Relaxed structures from a DFT study of these cases:
- MoCl5 adsorbed on a full inhibitor layer of 1,3-dimethylimidazol-2-ylidene (bound by IMe → C5H7N2* + ½ H2; 3.4 per nm²) on bare W(110)
- the reaction MoCl5 → MoCl4* + Cl* at a full inhibitor layer of 1,3-dimethylimidazol-2-ylidene (bound by IMe → C5H7N2* + ½ H2; 3.4 per nm²) on bare W(110)
- MoCl5 adsorbed on a full inhibitor layer of 1,3-dimethylimidazol-2-ylidene (bound by IMe → C5H7N2* + ½ H2; 3.4 per nm²), less one molecule per cell, on bare W(110)
- the reaction MoCl5 → MoCl4* + Cl* at a full inhibitor layer of 1,3-dimethylimidazol-2-ylidene (bound by IMe → C5H7N2* + ½ H2; 3.4 per nm²), less one molecule per cell, on bare W(110)

They can include metastable forms and reference structures, such as a clean host or a free molecule. Learned potentials proposed many of the starting structures, and made any amorphous part.

A slab (C25Cl5H35MoN10W84, net moment 2.9 μB), relaxed in r2SCAN+rVV10 with the first 42 atoms held:
160
Lattice="12.9382 0 0 -5.9863 11.47 0 0 0 27.5" pbc="T T F"
W 3.862 0.273 6
W 11.586 0.819 6
W 6.373 1.365 6
W 1.159 1.912 6
W 8.883 2.458 6
W 3.669 3.004 6
W -1.545 3.55 6
W 6.179 4.096 6
W 0.965 4.643 6
W 8.69 5.189 6
W 3.476 5.735 6
W -1.738 6.281 6
W 5.986 6.827 6
W 0.772 7.374 6
W 8.497 7.92 6
W 3.283 8.466 6
W -1.931 9.012 6
W 5.793 9.558 6
W 0.579 10.104 6
W -4.635 10.651 6
W 3.09 11.197 6
W 0 0 8.235
W 7.724 0.546 8.235
W 2.51 1.092 8.235
W 10.235 1.639 8.235
W 5.021 2.185 8.235
W -0.193 2.731 8.235
W 7.531 3.277 8.235
W 2.317 3.823 8.235
W 10.042 4.37 8.235
W 4.828 4.916 8.235
W -0.386 5.462 8.235
W 7.338 6.008 8.235
W 2.124 6.554 8.235
W -3.09 7.101 8.235
W 4.635 7.647 8.235
W -0.579 8.193 8.235
W 7.145 8.739 8.235
W 1.931 9.285 8.235
W -3.283 9.832 8.235
W 4.441 10.378 8.235
W -0.772 10.924 8.235
W 1.154 1.921 10.441
W 8.894 2.458 10.444
W -1.734 6.28 10.436
W 5.797 9.568 10.423
W 3.869 0.267 10.474
W 11.603 0.829 10.476
W 6.367 1.358 10.476
W 3.672 3.007 10.475
W -1.552 3.547 10.482
W 6.181 4.097 10.47
W 0.974 4.634 10.488
W 8.682 5.188 10.467
W 3.458 5.746 10.453
W 5.986 6.835 10.479
W 0.768 7.36 10.502
W 8.5 7.923 10.473
W 3.279 8.461 10.487
W -1.93 9.012 10.48
W 0.591 10.087 10.459
W -4.629 10.657 10.479
W 3.093 11.201 10.476
W 0.006 0.028 12.617
W 7.698 0.525 12.584
W 7.498 3.269 12.644
W 2.35 3.853 12.611
W 10.008 4.317 12.584
W -3.131 7.078 12.619
W 4.675 7.648 12.601
W -0.586 8.16 12.623
W 4.428 10.372 12.636
W 2.53 1.116 12.658
W 10.189 1.632 12.729
W 5.06 2.174 12.681
W 4.868 4.947 12.661
W -0.418 5.435 12.702
W 7.378 5.996 12.706
W 7.176 8.785 12.673
W 1.96 9.287 12.671
W -3.233 9.835 12.701
W -0.773 10.894 12.678
W -0.213 2.714 12.772
W 2.119 6.565 12.765
C 6.399 2.772 14.611
C 8.786 6.624 14.62
H -1.848 7.673 14.598
C 3.297 10.083 14.581
C -1.864 10.49 14.647
C 9.471 1.122 14.732
C 3.216 1.311 14.688
H 5.463 2.136 14.694
H 1.865 3.634 14.711
C 5.631 5.123 14.681
H 7.874 5.964 14.736
C 7.875 8.921 14.719
C -0.635 5.239 14.831
H 4.272 7.423 14.778
H 2.326 9.526 14.761
H -2.76 9.812 14.776
H 0.646 0.226 14.851
C -0.24 2.799 15.021
H 10.257 3.676 15.056
H 3.534 4.23 15.086
H -0.124 8.035 15.062
H 7.07 2.173 15.23
H 9.519 6.068 15.212
H 5.921 8.021 15.224
H 3.975 9.498 15.207
H -1.1 9.985 15.241
N 3.816 0.256 15.335
N 6.119 4.006 15.328
Cl 2.09 6.676 15.34
N 8.492 7.852 15.338
N 3.132 11.37 15.268
H -1.103 2.213 15.357
C 2.703 3.621 15.438
C -1.08 7.593 15.395
H 6.016 10.986 15.363
H 0.627 2.329 15.487
C 5.083 7.398 15.53
H 8.589 3.912 15.614
N -0.379 4.135 15.601
C 7.071 11.096 15.628
N 3.111 2.264 15.672
N 5.485 6.032 15.706
N -0.897 6.222 15.741
N 9.352 1.969 15.817
C 9.529 3.402 15.823
N 7.715 9.82 15.756
H -1.409 8.157 16.261
H 2.322 4.064 16.357
H 4.633 7.763 16.455
H 0.209 0.174 16.566
C 4.078 0.546 16.65
C 2.846 11.454 16.612
C 6.231 4.213 16.678
C 8.709 8.087 16.671
H 9.908 3.711 16.799
C 3.639 1.819 16.863
C -0.401 4.449 16.935
C 5.839 5.496 16.915
C -4.705 9.332 16.933
C 8.974 1.285 16.954
C -0.71 5.774 17.038
H 2.566 10.589 17.192
H -3.769 7.361 17.321
H -1.427 11.307 17.305
H 6.537 3.434 17.355
Cl 0.53 9.193 17.479
H 3.648 2.447 17.739
H -0.194 3.725 17.706
H 5.728 6.05 17.833
H -4.721 9.902 17.847
H 8.859 1.777 17.905
H -0.92 6.384 17.908
Mo 1.646 7.062 17.968
Cl 2.721 4.961 18.473
Cl 3.589 8.273 18.498
Cl 0.558 7 20.024

A slab (C25Cl5H35MoN10W84, net moment 2.1 μB), relaxed in r2SCAN+rVV10 with the first 42 atoms held:
160
Lattice="12.9382 0 0 -5.9863 11.47 0 0 0 27.5" pbc="T T F"
W 3.862 0.273 6
W 11.586 0.819 6
W 6.373 1.365 6
W 1.159 1.912 6
W 8.883 2.458 6
W 3.669 3.004 6
W -1.545 3.55 6
W 6.179 4.096 6
W 0.965 4.643 6
W 8.69 5.189 6
W 3.476 5.735 6
W -1.738 6.281 6
W 5.986 6.827 6
W 0.772 7.374 6
W 8.497 7.92 6
W 3.283 8.466 6
W -1.931 9.012 6
W 5.793 9.558 6
W 0.579 10.104 6
W -4.635 10.651 6
W 3.09 11.197 6
W 0 0 8.235
W 7.724 0.546 8.235
W 2.51 1.092 8.235
W 10.235 1.639 8.235
W 5.021 2.185 8.235
W -0.193 2.731 8.235
W 7.531 3.277 8.235
W 2.317 3.823 8.235
W 10.042 4.37 8.235
W 4.828 4.916 8.235
W -0.386 5.462 8.235
W 7.338 6.008 8.235
W 2.124 6.554 8.235
W -3.09 7.101 8.235
W 4.635 7.647 8.235
W -0.579 8.193 8.235
W 7.145 8.739 8.235
W 1.931 9.285 8.235
W -3.283 9.832 8.235
W 4.441 10.378 8.235
W -0.772 10.924 8.235
W 1.161 1.915 10.439
W 3.461 5.742 10.435
W 5.799 9.573 10.43
W 3.867 0.268 10.486
W 11.602 0.834 10.476
W 6.358 1.36 10.482
W 8.885 2.455 10.46
W 3.671 3.005 10.482
W -1.549 3.555 10.489
W 6.174 4.099 10.481
W 0.96 4.618 10.477
W 8.679 5.192 10.471
W -1.74 6.282 10.451
W 5.986 6.839 10.481
W 0.762 7.356 10.476
W 8.499 7.923 10.484
W 3.288 8.476 10.461
W -1.936 9.003 10.485
W 0.587 10.099 10.46
W -4.627 10.658 10.485
W 3.095 11.206 10.481
W 0.009 0.032 12.607
W 7.718 0.517 12.616
W 7.528 3.298 12.611
W 2.334 3.851 12.605
W 10.02 4.334 12.579
W 2.152 6.544 12.594
W -3.087 7.099 12.64
W 4.67 7.648 12.596
W -0.558 8.147 12.606
W 1.975 9.241 12.637
W 4.444 10.376 12.624
W 2.541 1.148 12.698
W 5.071 2.201 12.729
W 4.844 4.979 12.697
W 7.402 6.035 12.745
W 7.169 8.805 12.703
W -3.21 9.859 12.739
W -0.744 10.9 12.658
W 10.198 1.64 12.753
W -0.211 2.728 12.766
W -0.385 5.445 12.78
C 3.121 10.136 14.479
C 6.209 2.765 14.601
H 7.343 2.789 14.587
C 8.537 6.582 14.639
C -2.092 10.44 14.644
C 9.304 1.145 14.679
H -3.259 6.618 14.669
H -0.958 10.359 14.711
C 3.078 1.294 14.802
C 5.422 5.085 14.77
C 7.599 8.85 14.824
H 2.329 9.387 14.754
H 1.885 3.69 14.894
H 5.273 7.821 14.853
H -1.154 7.87 14.942
H 0.569 0.112 14.997
C -0.344 2.748 14.993
C -0.456 5.238 14.952
N 2.648 11.424 14.997
H 3.964 9.81 15.108
H 6.055 1.876 15.225
H 10.024 3.647 15.165
H 8.363 5.681 15.237
H -2.388 9.565 15.237
H 11.726 2.164 15.319
N 3.557 0.166 15.41
H 0.523 2.243 15.428
N 5.85 3.94 15.381
N 8.089 7.725 15.423
H 3.458 4.228 15.533
H 3.688 7.291 15.549
H 0.547 7.936 15.514
H 5.86 11.097 15.468
N -0.434 4.056 15.632
C 2.606 3.584 15.718
C 4.77 7.306 15.698
N 9.061 1.921 15.801
N 3.004 2.199 15.831
N 5.292 5.97 15.811
C -0.464 7.607 15.765
C 6.912 11.056 15.757
N 7.385 9.702 15.876
C 9.465 3.287 16.032
N -0.512 6.181 15.953
C 8.004 0.034 16.232
H 8.585 3.915 16.182
H 2.098 3.899 16.63
H 5.014 7.86 16.604
H 0.096 0.096 16.71
C 3.79 0.36 16.748
C 8.28 1.253 16.725
C 5.98 4.105 16.737
H -0.782 8.104 16.681
H 1.518 10.662 16.685
C 8.174 7.865 16.787
H 10.096 3.346 16.92
C 3.436 1.644 17.017
C -0.467 4.257 16.995
C 5.625 5.388 17.013
C 7.722 9.112 17.077
C -0.513 5.595 17.198
H 6.281 3.303 17.389
H 8.514 7.074 17.433
H -1.803 11.056 17.387
H 8.034 1.688 17.679
H -0.444 3.438 17.694
H 3.451 2.206 17.935
H 5.559 5.929 17.946
H 7.567 9.603 18.022
H -0.497 6.184 18.1
Cl 4.23 10.067 18.06
Cl 2.603 6.423 18.215
Cl 0.984 9.261 18.621
Mo 3.173 8.402 19.246
Cl 5.328 7.516 19.784
Cl 2.71 8.771 21.418

A slab (C25Cl5H35MoN10W84), relaxed in r2SCAN+rVV10 with the first 42 atoms held:
160
Lattice="12.9382 0 0 -5.9863 11.47 0 0 0 27.5" pbc="T T F"
W 3.862 0.273 6
W 11.586 0.819 6
W 6.373 1.365 6
W 1.159 1.912 6
W 8.883 2.458 6
W 3.669 3.004 6
W -1.545 3.55 6
W 6.179 4.096 6
W 0.965 4.643 6
W 8.69 5.189 6
W 3.476 5.735 6
W -1.738 6.281 6
W 5.986 6.827 6
W 0.772 7.374 6
W 8.497 7.92 6
W 3.283 8.466 6
W -1.931 9.012 6
W 5.793 9.558 6
W 0.579 10.104 6
W -4.635 10.651 6
W 3.09 11.197 6
W 0 0 8.235
W 7.724 0.546 8.235
W 2.51 1.092 8.235
W 10.235 1.639 8.235
W 5.021 2.185 8.235
W -0.193 2.731 8.235
W 7.531 3.277 8.235
W 2.317 3.823 8.235
W 10.042 4.37 8.235
W 4.828 4.916 8.235
W -0.386 5.462 8.235
W 7.338 6.008 8.235
W 2.124 6.554 8.235
W -3.09 7.101 8.235
W 4.635 7.647 8.235
W -0.579 8.193 8.235
W 7.145 8.739 8.235
W 1.931 9.285 8.235
W -3.283 9.832 8.235
W 4.441 10.378 8.235
W -0.772 10.924 8.235
W 8.71 5.192 10.419
W 3.501 5.714 10.446
W -1.929 9.029 10.432
W 5.801 9.557 10.424
W 3.842 0.29 10.49
W 11.569 0.819 10.465
W 6.343 1.358 10.456
W 1.161 1.913 10.483
W 8.866 2.458 10.488
W 3.653 2.982 10.476
W -1.535 3.557 10.511
W 6.176 4.089 10.482
W 0.974 4.632 10.485
W -1.731 6.276 10.48
W 6.01 6.843 10.457
W 0.777 7.377 10.485
W 8.515 7.926 10.461
W 3.295 8.469 10.475
W 0.583 10.12 10.467
W -4.65 10.664 10.476
W 3.075 11.201 10.487
W 7.519 3.277 12.595
W 2.318 3.823 12.626
W 4.869 4.891 12.602
W 7.384 6.017 12.628
W -3.075 7.051 12.582
W 4.648 7.682 12.593
W 4.424 10.384 12.644
W -0.766 10.932 12.614
W 6.939 11.406 12.575
W 10.237 1.611 12.693
W -0.286 2.646 12.687
W 10.005 4.358 12.738
W 2.203 6.534 12.658
W -0.501 8.253 12.665
W 7.111 8.728 12.723
W 1.958 9.295 12.704
W -3.256 9.805 12.672
W 7.66 0.607 12.787
W 4.953 2.243 12.777
W -0.325 5.54 12.772
W 2.49 1.027 12.875
Cl 0.634 4.019 14.408
C 3.374 10.026 14.548
H -0.824 10.538 14.539
C 11.468 2.018 14.627
H 5.418 5.327 14.628
C 6.459 5.752 14.605
Cl -1.368 6.936 14.631
H 2.358 9.386 14.597
C 0.022 11.321 14.619
H 10.729 1.19 14.721
Mo 0.966 7.45 14.713
C 8.523 0.862 14.782
Cl 3.46 7.033 14.849
C 6.588 8.238 14.79
C -3.104 9.486 14.837
H 8.147 3.512 14.947
C 10.35 4.201 14.938
C 4.953 2.046 14.961
H -0.596 1.573 15.106
H 7.185 10.853 15.073
C 2.331 0.446 15.183
H 6.995 5.049 15.239
H 8.902 6.411 15.213
H -3.814 8.719 15.162
H -2.119 9.144 15.162
H 3.933 9.359 15.206
H 0.697 10.724 15.223
H 3.637 4.402 15.33
N 3.074 11.194 15.333
N 11.016 3.119 15.448
N 6.398 7.002 15.36
N 5.516 0.902 15.457
H 5.47 10.917 15.514
N -3.388 10.654 15.638
C 6.442 10.532 15.806
N 8.377 1.683 15.873
H 6.735 2.977 15.896
C 7.813 3 15.863
H 2.137 3.09 15.864
N 6.421 9.094 15.857
N 4.592 2.72 16.11
N 10.097 4.947 16.069
C 4.157 4.091 16.235
C 9.243 6.103 16.203
N 2.038 1.094 16.374
H 5.017 4.735 16.387
H 0.593 2.608 16.544
C 1.667 2.462 16.598
H 8.196 3.544 16.726
Cl 1.044 5.829 16.688
H -3.151 6.92 16.68
C 6.113 7.098 16.703
Cl 0.865 8.998 16.698
C 3.23 11.297 16.689
C 5.505 0.848 16.83
C 11.172 3.191 16.811
H 8.379 5.848 16.819
H 6.72 10.917 16.787
C 8.801 1.071 17.03
C 6.131 8.412 17.018
C -3.486 10.527 17
H 3.486 4.209 17.081
C 4.936 2.002 17.243
C 10.602 4.349 17.202
H 5.921 6.241 17.322
H 3.57 10.469 17.287
H 11.645 2.409 17.378
H -0.102 11.458 17.357
C 2.141 0.266 17.467
H -3.265 9.596 17.493
H 1.999 2.762 17.591
H 8.756 1.569 17.982
H 5.978 8.918 17.956
H 4.726 2.378 18.229
H -2.404 4.817 18.169
H 1.978 0.63 18.467

A slab (C20Cl5H28MoN8W84, net moment 2.9 μB), relaxed in r2SCAN+rVV10 with the first 42 atoms held:
146
Lattice="12.9382 0 0 -5.9863 11.47 0 0 0 25" pbc="T T F"
W 3.862 0.273 6
W 11.586 0.819 6
W 6.373 1.365 6
W 1.159 1.912 6
W 8.883 2.458 6
W 3.669 3.004 6
W -1.545 3.55 6
W 6.179 4.096 6
W 0.965 4.643 6
W 8.69 5.189 6
W 3.476 5.735 6
W -1.738 6.281 6
W 5.986 6.827 6
W 0.772 7.374 6
W 8.497 7.92 6
W 3.283 8.466 6
W -1.931 9.012 6
W 5.793 9.558 6
W 0.579 10.104 6
W -4.635 10.651 6
W 3.09 11.197 6
W 0 0 8.235
W 7.724 0.546 8.235
W 2.51 1.092 8.235
W 10.235 1.639 8.235
W 5.021 2.185 8.235
W -0.193 2.731 8.235
W 7.531 3.277 8.235
W 2.317 3.823 8.235
W 10.042 4.37 8.235
W 4.828 4.916 8.235
W -0.386 5.462 8.235
W 7.338 6.008 8.235
W 2.124 6.554 8.235
W -3.09 7.101 8.235
W 4.635 7.647 8.235
W -0.579 8.193 8.235
W 7.145 8.739 8.235
W 1.931 9.285 8.235
W -3.283 9.832 8.235
W 4.441 10.378 8.235
W -0.772 10.924 8.235
W 1.164 1.922 10.419
W 3.465 5.745 10.447
W -1.736 6.282 10.449
W 5.79 9.564 10.448
W 3.872 0.277 10.486
W 11.586 0.819 10.474
W 6.368 1.362 10.487
W 8.88 2.445 10.46
W 3.67 3.009 10.484
W -1.543 3.559 10.477
W 6.174 4.088 10.487
W 0.971 4.634 10.467
W 8.677 5.184 10.477
W 5.985 6.836 10.488
W 0.762 7.36 10.473
W 8.494 7.923 10.483
W 3.297 8.476 10.475
W -1.935 9.009 10.475
W 0.596 10.098 10.464
W -4.631 10.652 10.484
W 3.091 11.196 10.482
W 7.769 0.545 12.618
W -0.207 2.71 12.642
W 2.304 3.857 12.613
W 10.014 4.349 12.57
W 2.107 6.56 12.605
W 4.651 7.664 12.616
W -0.611 8.111 12.597
W 1.895 9.248 12.639
W -5.941 11.463 12.579
W 2.524 1.152 12.689
W 10.262 1.63 12.662
W 5.059 2.196 12.734
W 7.526 3.243 12.672
W 4.828 4.969 12.724
W 7.38 6.006 12.673
W -3.118 7.088 12.665
W 7.182 8.775 12.745
W -3.227 9.816 12.691
W 4.47 10.38 12.7
W -0.798 10.89 12.67
W -0.412 5.439 12.755
C 11.561 2.411 14.571
C 6.194 2.693 14.636
C 8.647 6.478 14.605
C -1.935 10.423 14.622
H 10.587 1.862 14.749
H 7.338 2.723 14.684
H 7.722 5.806 14.671
H -2.873 9.789 14.724
Cl 1.282 10.674 14.735
C 3.143 1.246 14.753
C -1.06 4.904 14.763
C 5.216 4.941 14.847
H 2.816 4.04 14.942
C 7.788 8.792 14.868
H 5.203 7.709 15.015
H -5.866 11.348 15.006
H -0.688 1.812 15.176
H 6.041 1.785 15.233
H 9.351 5.865 15.176
H -1.35 7.697 15.222
H -1.229 9.848 15.222
Cl 4.492 10.385 15.2
N 3.797 0.185 15.341
N -1.521 3.699 15.265
H 1.273 3.278 15.449
N 5.754 3.833 15.432
H 3.539 7.185 15.435
N 8.371 7.658 15.393
H 0.33 7.233 15.563
C 2.326 3.404 15.707
N 2.996 2.133 15.798
C 4.585 7.169 15.756
N -1.105 5.732 15.865
N 5.071 5.819 15.885
C -0.703 7.12 15.899
N 7.77 9.642 15.957
C -5.552 11.034 16.004
H 1.289 0.168 16.309
C -1.819 3.787 16.608
C 4.063 0.412 16.668
H 2.416 3.928 16.659
H 4.692 7.691 16.707
C 8.689 7.799 16.72
H 6.554 11.171 16.694
C 5.976 4.021 16.775
Mo 2.67 10.504 16.834
H -0.799 7.498 16.915
Cl 8.621 1.357 17
C 3.56 1.643 16.954
C -1.559 5.061 16.982
C 5.538 5.274 17.066
C -4.621 9.051 17.074
H 10.74 2.943 17.158
H 9.126 6.996 17.29
H -1.377 11.177 17.275
H 6.427 3.259 17.389
H 3.571 2.211 17.868
H -1.636 5.545 17.941
H 5.513 5.824 17.991
H -4.56 9.571 18.014
Cl 0.739 9.754 17.99
Cl 4.175 9.757 18.474

A slab (C20Cl5H28MoN8W84, net moment 2.9 μB), relaxed in r2SCAN+rVV10 with the first 42 atoms held:
146
Lattice="12.9382 0 0 -5.9863 11.47 0 0 0 25" pbc="T T F"
W 3.862 0.273 6
W 11.586 0.819 6
W 6.373 1.365 6
W 1.159 1.912 6
W 8.883 2.458 6
W 3.669 3.004 6
W -1.545 3.55 6
W 6.179 4.096 6
W 0.965 4.643 6
W 8.69 5.189 6
W 3.476 5.735 6
W -1.738 6.281 6
W 5.986 6.827 6
W 0.772 7.374 6
W 8.497 7.92 6
W 3.283 8.466 6
W -1.931 9.012 6
W 5.793 9.558 6
W 0.579 10.104 6
W -4.635 10.651 6
W 3.09 11.197 6
W 0 0 8.235
W 7.724 0.546 8.235
W 2.51 1.092 8.235
W 10.235 1.639 8.235
W 5.021 2.185 8.235
W -0.193 2.731 8.235
W 7.531 3.277 8.235
W 2.317 3.823 8.235
W 10.042 4.37 8.235
W 4.828 4.916 8.235
W -0.386 5.462 8.235
W 7.338 6.008 8.235
W 2.124 6.554 8.235
W -3.09 7.101 8.235
W 4.635 7.647 8.235
W -0.579 8.193 8.235
W 7.145 8.739 8.235
W 1.931 9.285 8.235
W -3.283 9.832 8.235
W 4.441 10.378 8.235
W -0.772 10.924 8.235
W 1.162 1.923 10.427
W 3.463 5.747 10.444
W 5.792 9.563 10.449
W 3.872 0.281 10.487
W 11.585 0.814 10.468
W 6.366 1.363 10.485
W 8.881 2.447 10.459
W 3.67 3.011 10.484
W -1.545 3.559 10.478
W 6.174 4.092 10.486
W 0.97 4.638 10.467
W 8.678 5.18 10.488
W -1.739 6.276 10.458
W 5.985 6.835 10.488
W 0.762 7.362 10.472
W 8.491 7.914 10.483
W 3.295 8.478 10.474
W -1.935 9.011 10.476
W 0.593 10.101 10.461
W -4.628 10.653 10.481
W 3.091 11.195 10.475
W 7.766 0.551 12.602
W -0.175 2.709 12.615
W 2.317 3.871 12.615
W 10.031 4.348 12.606
W 2.11 6.57 12.608
W -3.102 7.1 12.638
W 4.646 7.669 12.611
W -0.602 8.123 12.599
W 1.889 9.257 12.64
W -5.939 11.46 12.578
W 2.531 1.156 12.691
W 10.268 1.648 12.658
W 5.061 2.208 12.733
W 7.535 3.254 12.662
W 4.836 4.976 12.717
W 7.373 6.018 12.731
W 7.176 8.789 12.74
W -3.225 9.828 12.685
W 4.465 10.396 12.693
W -0.795 10.893 12.678
W -0.401 5.447 12.758
C 11.38 2.495 14.488
H -0.442 2.295 14.641
C 6.229 2.723 14.625
C 8.432 6.506 14.641
C -1.961 10.433 14.619
C 3.174 1.278 14.749
H 7.372 2.711 14.674
C -1.203 4.953 14.711
H -3.37 6.61 14.654
H -2.919 9.82 14.718
Cl 1.241 10.704 14.716
C 5.304 4.998 14.822
H 2.893 4.06 14.907
C 7.577 8.804 14.902
H 5.183 7.746 14.961
H 6.943 11.406 15.013
H 10.927 1.711 15.111
N -1.808 3.777 15.145
H 6.045 1.824 15.227
H 8.321 5.584 15.227
H -1.28 7.772 15.231
H -1.271 9.842 15.223
Cl 4.44 10.439 15.205
N 3.804 0.2 15.337
N 5.823 3.882 15.414
H 1.354 3.377 15.524
H 3.555 7.192 15.474
N 7.976 7.621 15.46
C 2.425 3.461 15.715
H 0.305 7.105 15.661
C 4.617 7.205 15.741
N 3.053 2.169 15.797
N -1.303 5.773 15.818
N 5.139 5.869 15.864
C -0.754 7.104 15.926
N 7.51 9.649 15.982
C -5.63 11.082 15.99
H 1.3 0.118 16.198
C 10.69 3.885 16.452
H 2.596 4.002 16.646
C 4.077 0.419 16.663
H 4.762 7.746 16.676
H 6.561 11.342 16.739
C 5.999 4.055 16.765
C 8.153 7.722 16.82
Mo 2.609 10.44 16.832
C -1.931 5.133 16.863
H -0.879 7.464 16.945
C 3.607 1.662 16.95
H 10.205 3.065 16.954
Cl 8.45 1.277 17.115
C 5.559 5.309 17.053
C 7.846 8.998 17.152
H -1.382 11.168 17.269
H 6.421 3.282 17.387
H 8.449 6.879 17.42
H -2.077 5.615 17.815
H 3.631 2.227 17.866
Cl 0.683 9.622 17.937
H 5.506 5.851 17.982
H 7.81 9.497 18.105
Cl 4.12 9.705 18.476

A slab (C20H28N8W84), relaxed in r2SCAN+rVV10 with the first 42 atoms held:
140
Lattice="12.9382 0 0 -5.9863 11.47 0 0 0 25" pbc="T T F"
W 3.862 0.273 6
W 11.586 0.819 6
W 6.373 1.365 6
W 1.159 1.912 6
W 8.883 2.458 6
W 3.669 3.004 6
W -1.545 3.55 6
W 6.179 4.096 6
W 0.965 4.643 6
W 8.69 5.189 6
W 3.476 5.735 6
W -1.738 6.281 6
W 5.986 6.827 6
W 0.772 7.374 6
W 8.497 7.92 6
W 3.283 8.466 6
W -1.931 9.012 6
W 5.793 9.558 6
W 0.579 10.104 6
W -4.635 10.651 6
W 3.09 11.197 6
W 0 0 8.235
W 7.724 0.546 8.235
W 2.51 1.092 8.235
W 10.235 1.639 8.235
W 5.021 2.185 8.235
W -0.193 2.731 8.235
W 7.531 3.277 8.235
W 2.317 3.823 8.235
W 10.042 4.37 8.235
W 4.828 4.916 8.235
W -0.386 5.462 8.235
W 7.338 6.008 8.235
W 2.124 6.554 8.235
W -3.09 7.101 8.235
W 4.635 7.647 8.235
W -0.579 8.193 8.235
W 7.145 8.739 8.235
W 1.931 9.285 8.235
W -3.283 9.832 8.235
W 4.441 10.378 8.235
W -0.772 10.924 8.235
W 1.165 1.921 10.436
W 3.467 5.744 10.446
W 5.788 9.567 10.441
W 3.87 0.28 10.485
W 11.592 0.826 10.461
W 6.366 1.359 10.489
W 8.887 2.452 10.46
W 3.672 3.01 10.49
W -1.546 3.559 10.48
W 6.176 4.092 10.49
W 0.97 4.638 10.47
W 8.678 5.182 10.491
W -1.739 6.281 10.462
W 5.985 6.832 10.487
W 0.759 7.359 10.477
W 8.494 7.916 10.488
W 3.285 8.466 10.464
W -1.934 9.014 10.48
W 0.594 10.101 10.455
W -4.629 10.656 10.486
W 3.089 11.202 10.469
W 7.749 0.498 12.602
W -0.173 2.713 12.613
W 2.315 3.869 12.621
W 10.029 4.356 12.598
W 2.114 6.559 12.605
W -3.103 7.113 12.647
W 4.633 7.678 12.617
W -0.578 8.141 12.602
W 1.928 9.283 12.624
W 4.454 10.389 12.598
W -5.956 11.457 12.594
W 2.537 1.144 12.707
W 10.277 1.628 12.67
W 7.544 3.251 12.66
W 4.839 4.978 12.725
W 7.381 6.012 12.74
W 7.144 8.793 12.741
W -3.214 9.83 12.695
W -0.751 10.898 12.693
W 5.083 2.191 12.751
W -0.404 5.449 12.779
C 11.402 2.473 14.496
C 6.228 2.723 14.648
C -1.906 10.439 14.628
H -0.424 2.283 14.662
H 7.372 2.748 14.678
C -1.221 4.936 14.725
C 8.446 6.504 14.659
H -3.363 6.674 14.662
H -2.845 9.777 14.707
C 3.146 1.249 14.773
C 5.258 4.983 14.838
H 2.879 4.026 14.937
C 7.413 8.72 14.879
H 5.044 7.764 15.039
H 10.941 1.679 15.098
H 0.374 0.03 15.174
H 6.054 1.817 15.243
N -1.816 3.748 15.151
H -1.194 9.865 15.224
H 8.384 5.583 15.252
H -1.393 7.76 15.284
N 3.791 0.181 15.363
N 5.798 3.877 15.435
H 5.662 10.891 15.4
H 1.316 3.361 15.502
H 3.438 7.106 15.454
N 7.925 7.599 15.468
C 2.381 3.431 15.73
H 0.209 7.122 15.668
N 2.993 2.133 15.827
N -1.359 5.751 15.844
C 4.481 7.161 15.775
C 6.668 10.902 15.831
N 5.064 5.849 15.888
N 7.188 9.563 15.94
C -0.844 7.093 15.961
C 10.644 3.85 16.442
C 4.024 0.395 16.697
H 2.531 3.967 16.669
H 4.554 7.668 16.738
C 5.968 4.056 16.785
C 8.047 7.743 16.828
H 6.655 11.361 16.821
H 10.151 3.027 16.931
C -2.01 5.101 16.867
C 3.531 1.627 16.988
H -0.966 7.425 16.993
C 5.497 5.296 17.076
C 7.575 8.979 17.132
H -1.468 11.137 17.316
H 6.395 3.294 17.414
H 8.43 6.955 17.454
H -2.213 5.586 17.808
H 3.53 2.189 17.906
H 5.44 5.834 18.007
H 7.47 9.487 18.075
